Relaxed surfaces of KPd4Sn2 (I4/mcm)

Miller indices refer to the conventional cell with roughly a = 8.3 Å, c = 8.4 Å. A slab's termination, or an adsorbate's site, needn't be the most stable one. Unless it was free, the lattice is the bulk crystal's, which may come from another functional.

A (110) slab (4 K, 16 Pd and 8 Sn atoms), relaxed in r2SCAN:
28
Lattice="7.1794 0 0 -2.4049 6.7646 0 0 0 27.2911" pbc="T T F"
K 1.194 1.691 7.653
Pd 3.991 0.573 9.141
Pd 5.575 2.81 9.141
Sn -0.009 5.073 9.155
Pd 1.744 0.425 10.735
Sn 6.221 0.677 10.661
Sn 3.345 2.705 10.661
Pd 0.643 2.958 10.735
Pd 4.957 4.982 10.736
Pd 2.205 5.165 10.736
Pd 4.002 0.571 12.407
Pd 5.565 2.811 12.407
Sn -0.009 5.073 12.509
K 3.581 5.073 13.639
K 1.194 1.691 13.652
Sn 4.783 1.691 14.782
Pd -0.791 3.954 14.884
Pd 0.773 6.193 14.884
Pd 2.569 1.6 16.555
Pd -0.182 1.782 16.555
Pd 4.131 3.807 16.556
Sn 1.429 4.059 16.63
Sn -1.447 6.087 16.63
Pd 3.031 6.34 16.556
Sn 4.783 1.691 18.136
Pd -0.801 3.955 18.15
Pd 0.783 6.192 18.15
K 3.581 5.073 19.638

A (110) slab with H added as an adsorbate (1 H, 4 K, 16 Pd and 8 Sn atoms), relaxed in r2SCAN with the first 18 atoms held:
29
Lattice="7.1794 0 0 -2.4049 6.7646 0 0 0 27.2911" pbc="T T F"
K 1.194 1.691 6.403
Pd 3.991 0.573 7.891
Pd 5.575 2.81 7.891
Sn -0.009 5.073 7.905
Sn 6.221 0.677 9.411
Sn 3.345 2.705 9.411
Pd 1.744 0.425 9.485
Pd 0.643 2.958 9.485
Pd 4.957 4.982 9.486
Pd 2.205 5.165 9.486
Pd 4.002 0.571 11.157
Pd 5.565 2.811 11.157
Sn -0.009 5.073 11.259
K 1.194 1.691 12.402
K 3.581 5.073 12.389
Sn 4.783 1.691 13.532
Pd -0.791 3.954 13.634
Pd 0.773 6.193 13.634
Pd 2.572 1.588 15.306
Pd -0.185 1.794 15.305
Pd 4.142 3.805 15.301
Sn 1.446 4.051 15.318
Sn -1.463 6.095 15.32
Pd 3.02 6.341 15.301
Sn 4.784 1.691 16.877
Pd -0.788 3.968 16.909
Pd 0.771 6.178 16.908
H -0.006 5.072 18.025
K 3.575 5.069 18.383

A (110) slab with CO added as an adsorbate (1 C, 4 K, 1 O, 16 Pd and 8 Sn atoms), relaxed in r2SCAN with the first 18 atoms held:
30
Lattice="7.1794 0 0 -2.4049 6.7646 0 0 0 27.2911" pbc="T T F"
K 1.194 1.691 6.403
Pd 3.991 0.573 7.891
Pd 5.575 2.81 7.891
Sn -0.009 5.073 7.905
Sn 6.221 0.677 9.411
Sn 3.345 2.705 9.411
Pd 1.744 0.425 9.485
Pd 0.643 2.958 9.485
Pd 4.957 4.982 9.486
Pd 2.205 5.165 9.486
Pd 4.002 0.571 11.157
Pd 5.565 2.811 11.157
Sn -0.009 5.073 11.259
K 1.194 1.691 12.402
K 3.581 5.073 12.389
Sn 4.783 1.691 13.532
Pd -0.791 3.954 13.634
Pd 0.773 6.193 13.634
Sn 1.493 4.016 15.22
Pd 2.589 1.564 15.325
Pd -0.194 1.812 15.312
Pd 4.182 3.795 15.339
Sn -1.502 6.116 15.278
Pd 3.004 6.332 15.328
Sn 4.797 1.675 16.918
Pd 0.76 6.156 16.927
Pd -0.758 3.951 16.98
C 0.388 4.812 18.35
K 3.566 5.024 18.52
O 0.84 4.584 19.42
